Relaxed point defects in SbTe3O13H3 (R3m)

Each is one defect in a periodic cell, named by the atoms that it adds and removes. Nearby atoms may have rearranged, and its site needn't be the most stable one. Unless it was free, the lattice is the bulk crystal's, which may come from another functional.

Sb in place of one O atom (H12O51Sb5Te12, charge +2, atomic moments summing to 0.9 μB), loosely relaxed in r2SCAN:
80
Lattice="-7.1226 -4.1122 5.8581 0 8.2245 5.8581 -7.1226 4.1122 -5.8581" pbc="T T T"
Te -5.336 5.117 -2.901
O -8.637 3.229 -2.771
O -7.117 5.733 -2.561
O -5.886 3.317 -2.476
O -9.253 5.204 -1.158
O -7.181 1.66 -0.992
O -5.05 5.325 -1.019
H -7.132 3.06 -0.268
H -7.951 4.496 -0.264
H -6.322 4.501 -0.2
Sb -14.056 -0.015 0.043
Sb -10.613 6.108 -0.025
Sb -3.561 6.143 0
Sb -7.207 0.031 0.07
O -7.148 4.017 0.099
O -1.359 0.757 0.992
O -9.105 6.868 0.966
O -6.89 10.629 0.981
O -8.65 0.756 1.142
O -12.7 0.868 1.092
O -5.763 0.873 1.105
O -10.653 4.464 1.056
O -3.617 4.528 1.112
O -4.855 7.07 1.106
O -2.243 2.76 2.39
O -3.617 0.356 2.51
O -12.029 2.832 2.608
O -9.25 2.816 2.582
O -4.993 2.913 2.585
O -6.928 6.519 2.626
Sb -3.766 -1.818 2.728
O -10.707 0.328 2.679
Te -1.721 1.009 2.834
Te -8.756 7.156 2.835
O -5.445 9.015 2.76
Te -7.06 10.125 2.846
Te -5.407 1.127 2.917
Te -10.627 4.084 2.901
Te -3.509 4.09 2.932
Te -12.383 7.151 2.861
Te -5.19 7.162 2.94
Te -8.951 0.977 2.963
O -10.628 7.856 3.144
O -5.661 -0.857 3.199
O -2.013 5.251 3.275
O -9.249 5.379 3.312
O -8.486 -0.844 3.433
O -7.162 1.518 3.441
O -11.983 5.364 3.354
O -4.814 5.373 3.473
O -3.414 7.634 3.482
O -12.678 7.437 4.731
O -7.034 -2.487 4.769
O -9.247 1.145 4.838
O -4.972 1.137 4.771
O -3.455 3.636 4.758
O -10.61 3.706 4.788
O -1.304 7.302 4.783
O -8.535 7.352 4.825
O -5.622 7.392 4.906
H -2.126 7.236 5.311
H -7.124 -0.982 5.636
H -7.954 0.433 5.64
H -6.309 0.44 5.647
H -10.593 5.138 5.582
H -11.401 6.563 5.607
H -9.759 6.57 5.578
H -4.914 7.039 5.552
O -10.582 6.091 5.929
O -7.127 -0.039 5.978
H -3.82 5.495 6.213
O -3.811 6.412 6.564
O -9.186 2.819 6.872
O -4.941 2.842 6.876
O -7.172 6.562 6.947
O -7.045 2.487 8.411
O -8.515 4.819 8.43
O -5.672 4.953 8.381
Te -8.841 2.959 8.682
Te -7.202 6.111 8.757

Sb in place of one O atom (H12O51Sb5Te12, charge +4, atomic moments summing to 0.8 μB), loosely relaxed in r2SCAN:
80
Lattice="-7.1226 -4.1122 5.8581 0 8.2245 5.8581 -7.1226 4.1122 -5.8581" pbc="T T T"
Te -5.35 5.181 -2.886
O -8.595 3.255 -2.78
O -7.139 5.8 -2.578
O -5.886 3.424 -2.311
O -9.248 5.265 -1.158
O -7.333 1.551 -1.083
O -5.088 5.442 -1.012
H -8.003 4.661 -0.307
H -6.352 4.688 -0.202
H -7.164 3.284 -0.072
Sb -14.043 -0.004 0.032
Sb -10.646 6.115 -0.036
Sb -3.543 6.126 0.004
O -7.192 4.247 0.145
O -1.359 0.771 0.971
O -10.609 4.472 1.044
O -6.802 10.636 1.02
O -8.699 0.565 1.1
O -12.712 0.855 1.117
O -5.808 0.897 1.073
O -3.699 4.53 1.11
O -9.132 6.89 1.058
O -4.829 7.166 1.092
O -9.305 2.658 2.442
O -2.346 2.772 2.397
O -3.61 0.361 2.486
O -7.067 7.356 2.52
Sb -3.719 -1.768 2.648
O -12.09 2.888 2.569
O -5.094 2.93 2.596
O -10.761 0.288 2.691
Te -1.728 1.057 2.808
O -5.28 9.194 2.83
Te -8.978 0.853 2.94
Te -5.435 1.119 2.901
Te -10.584 3.974 2.858
Te -3.618 4.116 2.933
Te -8.837 6.861 2.916
Te -12.343 7.118 2.897
Te -5.13 7.303 2.925
Te -6.921 10.249 2.897
O -5.623 -0.889 3.146
O -8.974 5.052 3.231
O -10.479 7.818 3.194
O -2.099 5.231 3.334
O -8.501 -0.958 3.388
O -7.201 1.429 3.426
O -11.716 5.417 3.43
O -5.007 5.44 3.352
O -3.351 7.632 3.486
O -6.99 -2.508 4.744
O -10.526 3.643 4.749
O -9.285 1.063 4.813
O -4.98 1.128 4.753
O -3.574 3.68 4.783
O -8.518 7.187 4.762
O -1.263 7.273 4.799
O -12.615 7.417 4.76
O -5.604 7.428 4.871
H -2.12 7.304 5.292
H -4.875 7.052 5.529
H -8.014 0.416 5.626
H -10.629 5.035 5.608
H -7.161 -0.983 5.66
H -6.371 0.438 5.675
H -9.816 6.449 5.735
H -11.436 6.456 5.705
Sb -7.202 8.18 5.902
O -7.186 -0.043 5.992
O -10.633 5.959 6.029
H -3.843 5.53 6.143
O -3.856 6.452 6.482
O -9.13 2.721 6.875
O -4.934 2.828 6.915
O -7.081 6.481 6.901
O -8.404 4.724 8.36
O -5.589 4.896 8.396
O -6.986 2.342 8.506
Te -8.786 2.892 8.686
Te -7.15 6.056 8.73

Sb in place of one Te atom (H12O52Sb5Te11, charge -1), loosely relaxed in r2SCAN:
80
Lattice="-7.1226 -4.1122 5.8581 0 8.2245 5.8581 -7.1226 4.1122 -5.8581" pbc="T T T"
Sb -7.125 4.117 -5.833
Te -8.902 5.134 -2.926
O -8.517 3.3 -2.501
O -5.755 3.312 -2.507
O -7.125 5.699 -2.492
O -7.094 1.665 -1.064
O -9.229 5.331 -1.036
O -5.024 5.335 -1.038
H -7.114 3.15 -0.271
H -7.94 4.576 -0.26
H -6.291 4.582 -0.273
Sb -7.123 0 0.037
Sb -10.69 6.167 0.028
O -7.113 4.101 0.072
O -8.543 0.822 1.017
O -5.653 0.802 1.074
O -1.446 0.814 1.088
O -12.848 0.851 1.083
O -10.72 4.53 1.084
O -3.563 4.513 1.097
O -9.254 7 1.079
O -4.976 6.983 1.082
O -7.129 10.681 1.078
O -7.117 6.611 2.549
O -5.721 9.027 2.546
O -10.733 0.435 2.558
O -3.558 0.442 2.588
O -12.116 2.883 2.597
O -9.302 2.91 2.562
O -4.933 2.856 2.569
O -2.145 2.865 2.591
O -8.519 9.031 2.565
Te -7.124 -2.048 2.925
Te -12.458 1.027 2.92
Sb -8.903 1.027 2.905
Te -5.351 1.023 2.927
Te -10.68 4.106 2.921
Te -3.557 4.108 2.926
Te -12.457 7.197 2.931
Te -8.9 7.194 2.921
Te -5.336 7.193 2.914
Te -7.119 10.278 2.92
O -8.493 -0.847 3.35
O -5.71 -0.817 3.358
O -7.076 1.606 3.353
O -12.061 5.375 3.368
O -9.307 5.384 3.355
O -4.944 5.367 3.366
O -2.173 5.365 3.371
O -10.678 7.78 3.357
O -3.559 7.765 3.364
O -7.114 -2.451 4.814
O -9.236 1.217 4.85
O -4.994 1.216 4.815
O -10.694 3.74 4.822
O -3.56 3.734 4.819
O -12.792 7.383 4.821
O -8.55 7.37 4.794
O -5.677 7.391 4.798
O -1.453 7.383 4.818
H -7.16 -0.926 5.583
H -8.001 0.506 5.562
H -6.34 0.495 5.584
H -10.674 5.214 5.586
H -3.576 5.226 5.593
H -11.494 6.646 5.599
H -9.846 6.643 5.588
H -4.402 6.653 5.587
H -2.752 6.652 5.592
O -7.166 0.024 5.916
Sb -10.663 2.044 5.873
O -10.669 6.167 5.931
O -3.577 6.177 5.931
O -4.991 2.899 6.946
O -7.083 6.549 6.931
O -9.251 2.881 6.955
O -8.502 4.897 8.425
O -5.722 4.915 8.444
O -7.116 2.481 8.451
Te -8.898 3.08 8.784
